Relaxed structures from a DFT study of a single Rh adatom on Rh(111) with Si in a quarter of its top layer

They can include metastable forms and reference structures, such as a clean host or a free molecule. Learned potentials proposed many of the starting structures, and made any amorphous part.

A clean slab (Rh60Si4, net moment 3.9 μB), relaxed in r2SCAN+rVV10 with the first 32 atoms held:
64
Lattice="10.7147 0 0 5.3573 9.2792 0 0 0 22.1" pbc="T T F"
Rh 1.34 0.773 2
Rh 4.018 0.773 2
Rh 6.697 0.773 2
Rh 9.376 0.773 2
Rh 2.679 3.093 2
Rh 5.357 3.093 2
Rh 8.036 3.093 2
Rh 10.715 3.093 2
Rh 4.018 5.413 2
Rh 6.697 5.413 2
Rh 9.376 5.413 2
Rh 12.054 5.413 2
Rh 5.357 7.733 2
Rh 8.036 7.733 2
Rh 10.715 7.733 2
Rh 13.393 7.733 2
Rh 2.679 1.547 4.187
Rh 5.357 1.547 4.187
Rh 8.036 1.547 4.187
Rh 10.715 1.547 4.187
Rh 4.018 3.866 4.187
Rh 6.697 3.866 4.187
Rh 9.376 3.866 4.187
Rh 12.054 3.866 4.187
Rh 5.357 6.186 4.187
Rh 8.036 6.186 4.187
Rh 10.715 6.186 4.187
Rh 13.393 6.186 4.187
Rh 6.697 8.506 4.187
Rh 9.376 8.506 4.187
Rh 12.054 8.506 4.187
Rh 14.733 8.506 4.187
Rh 4.018 2.32 6.344
Rh 9.376 2.32 6.344
Rh 6.697 6.959 6.344
Rh 12.054 6.959 6.344
Rh 5.355 0.012 6.358
Rh 10.713 0.012 6.358
Rh 1.351 2.316 6.358
Rh 6.708 2.316 6.358
Rh 5.349 4.632 6.358
Rh 10.706 4.632 6.358
Rh 8.034 4.651 6.358
Rh 13.391 4.651 6.358
Rh 4.029 6.956 6.358
Rh 9.387 6.956 6.358
Rh 8.027 9.272 6.358
Rh 13.385 9.272 6.358
Si 1.34 0.773 8.414
Si 6.697 0.773 8.414
Si 4.018 5.413 8.414
Si 9.376 5.413 8.414
Rh 3.848 0.782 8.518
Rh 9.205 0.782 8.518
Rh 5.435 2.941 8.518
Rh 10.793 2.941 8.518
Rh 2.772 3.236 8.518
Rh 8.129 3.236 8.518
Rh 6.527 5.421 8.518
Rh 11.884 5.421 8.518
Rh 8.114 7.581 8.518
Rh 13.471 7.581 8.518
Rh 5.45 7.876 8.518
Rh 10.807 7.876 8.518

A clean slab (Rh60Si4), relaxed in PBEsol with the first 32 atoms held:
64
Lattice="10.692 0 0 5.346 9.2596 0 0 0 22.0534" pbc="T T F"
Rh 1.337 0.772 1.996
Rh 4.01 0.772 1.996
Rh 6.683 0.772 1.996
Rh 9.356 0.772 1.996
Rh 2.673 3.087 1.996
Rh 5.346 3.087 1.996
Rh 8.019 3.087 1.996
Rh 10.692 3.087 1.996
Rh 4.01 5.402 1.996
Rh 6.683 5.402 1.996
Rh 9.356 5.402 1.996
Rh 12.029 5.402 1.996
Rh 5.346 7.716 1.996
Rh 8.019 7.716 1.996
Rh 10.692 7.716 1.996
Rh 13.365 7.716 1.996
Rh 2.673 1.543 4.178
Rh 5.346 1.543 4.178
Rh 8.019 1.543 4.178
Rh 10.692 1.543 4.178
Rh 4.01 3.858 4.178
Rh 6.683 3.858 4.178
Rh 9.356 3.858 4.178
Rh 12.029 3.858 4.178
Rh 5.346 6.173 4.178
Rh 8.019 6.173 4.178
Rh 10.692 6.173 4.178
Rh 13.365 6.173 4.178
Rh 6.683 8.488 4.178
Rh 9.356 8.488 4.178
Rh 12.029 8.488 4.178
Rh 14.702 8.488 4.178
Rh 5.343 0.01 6.342
Rh 10.689 0.01 6.342
Rh 1.347 2.313 6.342
Rh 4.01 2.315 6.331
Rh 6.693 2.313 6.342
Rh 9.356 2.315 6.331
Rh 5.339 4.622 6.342
Rh 8.016 4.64 6.342
Rh 10.685 4.622 6.342
Rh 13.362 4.64 6.342
Rh 4.02 6.942 6.342
Rh 6.683 6.945 6.331
Rh 9.366 6.942 6.342
Rh 12.029 6.945 6.331
Rh 8.012 9.252 6.342
Rh 13.358 9.252 6.342
Si 1.337 0.772 8.396
Si 6.683 0.772 8.396
Si 4.01 5.402 8.396
Si 9.356 5.402 8.396
Rh 3.873 0.781 8.491
Rh 9.219 0.781 8.491
Rh 5.407 2.963 8.491
Rh 10.753 2.963 8.491
Rh 2.749 3.201 8.491
Rh 8.096 3.201 8.491
Rh 6.545 5.41 8.491
Rh 11.892 5.41 8.491
Rh 8.08 7.593 8.491
Rh 13.426 7.593 8.491
Rh 5.423 7.831 8.491
Rh 10.769 7.831 8.491

A clean slab (Rh60Si4), relaxed in RPBE with the first 32 atoms held:
64
Lattice="10.9002 0 0 5.4501 9.4399 0 0 0 22.4828" pbc="T T F"
Rh 1.363 0.787 2.035
Rh 4.088 0.787 2.035
Rh 6.813 0.787 2.035
Rh 9.538 0.787 2.035
Rh 2.725 3.147 2.035
Rh 5.45 3.147 2.035
Rh 8.175 3.147 2.035
Rh 10.9 3.147 2.035
Rh 4.088 5.507 2.035
Rh 6.813 5.507 2.035
Rh 9.538 5.507 2.035
Rh 12.263 5.507 2.035
Rh 5.45 7.867 2.035
Rh 8.175 7.867 2.035
Rh 10.9 7.867 2.035
Rh 13.626 7.867 2.035
Rh 2.725 1.573 4.26
Rh 5.45 1.573 4.26
Rh 8.175 1.573 4.26
Rh 10.9 1.573 4.26
Rh 4.088 3.933 4.26
Rh 6.813 3.933 4.26
Rh 9.538 3.933 4.26
Rh 12.263 3.933 4.26
Rh 5.45 6.293 4.26
Rh 8.175 6.293 4.26
Rh 10.9 6.293 4.26
Rh 13.626 6.293 4.26
Rh 6.813 8.653 4.26
Rh 9.538 8.653 4.26
Rh 12.263 8.653 4.26
Rh 14.988 8.653 4.26
Rh 5.447 0.013 6.461
Rh 10.897 0.013 6.461
Rh 1.375 2.356 6.461
Rh 4.088 2.36 6.451
Rh 6.826 2.356 6.461
Rh 9.538 2.36 6.451
Rh 5.441 4.711 6.461
Rh 8.172 4.733 6.461
Rh 10.891 4.711 6.461
Rh 13.622 4.733 6.461
Rh 4.1 7.076 6.461
Rh 6.813 7.08 6.451
Rh 9.551 7.076 6.461
Rh 12.263 7.08 6.451
Rh 8.166 9.431 6.461
Rh 13.616 9.431 6.461
Si 1.363 0.787 8.532
Si 6.813 0.787 8.532
Si 4.088 5.507 8.532
Si 9.538 5.507 8.532
Rh 3.892 0.795 8.662
Rh 9.342 0.795 8.662
Rh 5.541 2.973 8.662
Rh 10.991 2.973 8.662
Rh 2.83 3.312 8.662
Rh 8.281 3.312 8.662
Rh 6.617 5.515 8.662
Rh 12.067 5.515 8.662
Rh 8.266 7.693 8.662
Rh 13.716 7.693 8.662
Rh 5.556 8.032 8.662
Rh 11.006 8.032 8.662
